Relaxed point defects in ScCaHfN3 (P3112)

Each is one defect in a periodic cell, named by the atoms that it adds and removes. Nearby atoms may have rearranged, and its site needn't be the most stable one. Unless it was free, the lattice is the bulk crystal's, which may come from another functional.

One N vacancy (Ca18Hf18N53Sc18), relaxed in r2SCAN:
107
Lattice="-8.5415 -4.9314 0 8.5415 -4.9314 0 -17.0829 0 15.9296" pbc="T T T"
Sc -1.948 -4.412 0.004
N 0.011 -7.854 1.344
N -2.851 -6.122 1.321
N 2.837 -6.12 1.333
N -5.701 -4.193 1.321
N -0.004 -4.189 1.328
N 5.703 -4.199 1.335
N -2.851 -2.924 1.328
N 2.858 -2.921 1.337
N -0.015 -1.178 1.337
Hf -3.778 -7.723 2.626
Ca -6.614 -6.068 2.637
Ca -0.905 -6.054 2.637
Sc -9.462 -4.427 2.64
Hf -6.613 -2.737 2.611
Sc -3.764 -4.417 2.663
Sc 1.934 -4.411 2.665
Hf -0.924 -2.775 2.656
Ca -3.759 -1.137 2.657
N -4.677 -9.285 3.975
N -7.771 -7.776 3.983
N -2.071 -7.765 3.986
N -10.312 -5.957 4.009
N -4.61 -5.922 4.008
N 1.097 -5.945 3.985
N -7.527 -4.364 3.996
N -1.839 -4.362 3.987
N -4.927 -2.853 3.986
Sc -2.785 -6.098 5.217
Hf -5.82 -4.363 5.21
Ca -5.69 -7.626 5.304
Sc -8.573 -6.017 5.329
Hf -11.393 -4.383 5.308
Hf 0.002 -4.348 5.316
Ca -8.545 -2.698 5.309
Ca -2.873 -2.746 5.342
Sc -5.693 -1.064 5.307
N -6.712 -9.273 6.637
N -9.319 -7.77 6.645
N -3.624 -7.77 6.63
N -12.485 -5.935 6.635
N -6.797 -5.946 6.639
N -1.116 -5.931 6.637
N -9.561 -4.344 6.637
N -6.432 -2.861 6.637
Ca -4.753 -6.001 7.933
Sc -13.311 -4.361 7.945
Hf -7.595 -7.667 7.966
Ca -10.476 -6.054 7.97
Sc -7.619 -4.401 7.967
Hf -10.469 -2.759 7.959
Ca -7.631 -1.114 7.965
Sc -1.806 -4.402 8.058
Hf -4.825 -2.641 8.064
N -11.412 -7.841 9.267
N -14.22 -6.094 9.279
N -8.534 -6.101 9.3
N -17.088 -4.186 9.289
N -11.387 -4.176 9.291
N -5.687 -4.17 9.288
N -14.233 -2.885 9.265
N -8.539 -2.909 9.29
N -11.378 -1.158 9.288
Sc -12.292 -9.326 10.612
Hf -9.436 -7.661 10.649
Ca -17.987 -6.052 10.638
Ca -12.288 -6.032 10.638
Ca -6.589 -6.039 10.618
Sc -15.133 -4.386 10.635
Sc -9.449 -4.401 10.61
Hf -12.295 -2.744 10.619
Hf -15.172 -7.699 10.664
N -15.97 -5.945 11.931
N -10.277 -5.946 11.938
N -13.223 -4.329 11.937
N -7.517 -4.329 11.941
N -16.29 -2.839 11.94
N -10.61 -2.833 11.946
N -13.13 -1 11.947
N -13.455 -7.76 11.953
N -18.901 -4.333 11.954
Hf -14.226 -9.272 13.28
Ca -17.085 -7.621 13.282
Ca -11.387 -7.619 13.277
Sc -19.93 -5.97 13.271
Sc -14.234 -5.981 13.278
Sc -8.54 -5.966 13.284
Hf -17.09 -4.338 13.282
Hf -11.389 -4.334 13.278
Ca -14.234 -2.686 13.277
N -15.017 -7.768 14.602
N -18.183 -5.94 14.602
N -12.493 -5.937 14.601
N -20.951 -4.342 14.602
N -15.255 -4.34 14.609
N -9.563 -4.345 14.596
N -17.86 -2.836 14.6
N -12.169 -2.841 14.604
N -15.341 -1.007 14.603
Hf -19.024 -7.688 15.922
Ca -21.873 -6.055 15.928
Ca -16.179 -6.05 15.922
Sc -24.715 -4.409 15.927
Sc -13.339 -4.415 15.92
Hf -21.86 -2.77 15.924
Hf -16.177 -2.764 15.926
Ca -19.027 -1.124 15.927
